Relaxed structures: Pm-3m ScPt3(111) on P63/mmc Ta2GaC(0001)

1 cell of ScPt3(111) on 3 of Ta2GaC(0001), with [1-10] along [1-100]; the film is strained by −4.5% and −4.5% in the plane and +3.7% along its normal. The learned potential PET-MAD placed the film on the substrate, for up to three pairs of terminations. DFT then relaxed up to 6 Å on each side of the interface, with the rest of the substrate held and the rest of the film rigid, and the same atoms of each slab alone.

The interface (6 C, 6 Ga, 18 Pt, 6 Sc and 12 Ta atoms), relaxed in r2SCAN+rVV10:
48
Lattice="0 5.3634 0 -4.6449 -2.6817 0 0 0 40.32" pbc="T T F"
Ga -4.643 -0.894 7.191
Ga -3.094 1.788 7.191
Ga -1.546 4.469 7.191
Ta -3.095 -1.783 9.317
Ta -4.644 0.899 9.317
Ta -1.547 0.899 9.317
C -4.643 -2.678 10.553
C -3.095 0.003 10.553
C -1.546 2.685 10.553
Ta -1.548 -0.89 11.81
Ta -3.097 1.792 11.81
Ta 0 1.792 11.81
Ga -3.097 -1.788 13.963
Ga -1.548 0.894 13.963
Ga 0 3.576 13.963
Ta -1.562 -0.882 16.127
Ta -3.09 1.8 16.12
Ta -0.002 1.8 16.121
C -4.638 -2.666 17.345
C -3.092 -0.003 17.387
C -1.567 2.716 17.381
Ta -4.629 0.94 18.553
Ta -1.541 0.923 18.581
Ta -3.153 -1.791 18.667
Pt -0.599 -0.254 20.852
Pt -2.923 1.098 20.85
Pt -2.885 -1.554 21.204
Sc -0.587 2.414 21.289
Pt -3.677 -0.21 23.532
Pt -1.371 1.109 23.476
Sc -3.689 2.459 23.471
Pt -1.355 3.812 23.538
Pt -4.456 -1.563 25.883
Sc -2.133 -0.222 25.883
Pt -4.456 1.119 25.883
Pt -2.133 2.459 25.883
Pt -2.907 -1.563 28.263
Pt -0.585 -0.222 28.263
Pt -2.907 1.119 28.263
Sc -0.585 2.459 28.263
Pt -3.675 -0.222 30.611
Pt -1.361 1.115 30.611
Pt -1.361 3.803 30.611
Sc -3.682 2.459 30.653
Pt -4.448 -1.578 32.962
Pt -4.447 1.129 32.963
Pt -2.146 2.457 32.962
Sc -2.134 -0.223 33.15

The strained slab of Pm-3m ScPt3(111) alone (18 Pt and 6 Sc atoms), relaxed in r2SCAN+rVV10:
24
Lattice="0 5.3634 0 -4.6449 -2.6817 0 0 0 25.6" pbc="T T F"
Sc -0.602 2.541 6.765
Pt -2.934 -1.498 6.909
Pt -0.589 -0.141 6.908
Pt -2.932 1.212 6.908
Sc -3.705 2.53 9.198
Pt -3.711 -0.15 9.26
Pt -1.383 1.188 9.258
Pt -1.379 3.867 9.26
Pt -4.486 -1.505 11.61
Sc -2.164 -0.164 11.61
Pt -4.486 1.177 11.61
Pt -2.164 2.517 11.61
Pt -2.938 -1.505 13.989
Pt -0.615 -0.164 13.989
Pt -2.938 1.177 13.989
Sc -0.615 2.517 13.989
Pt -3.706 -0.165 16.338
Pt -1.391 1.173 16.338
Pt -1.391 3.861 16.338
Sc -3.712 2.516 16.38
Pt -4.478 -1.52 18.689
Pt -4.477 1.187 18.69
Pt -2.176 2.515 18.688
Sc -2.164 -0.165 18.877
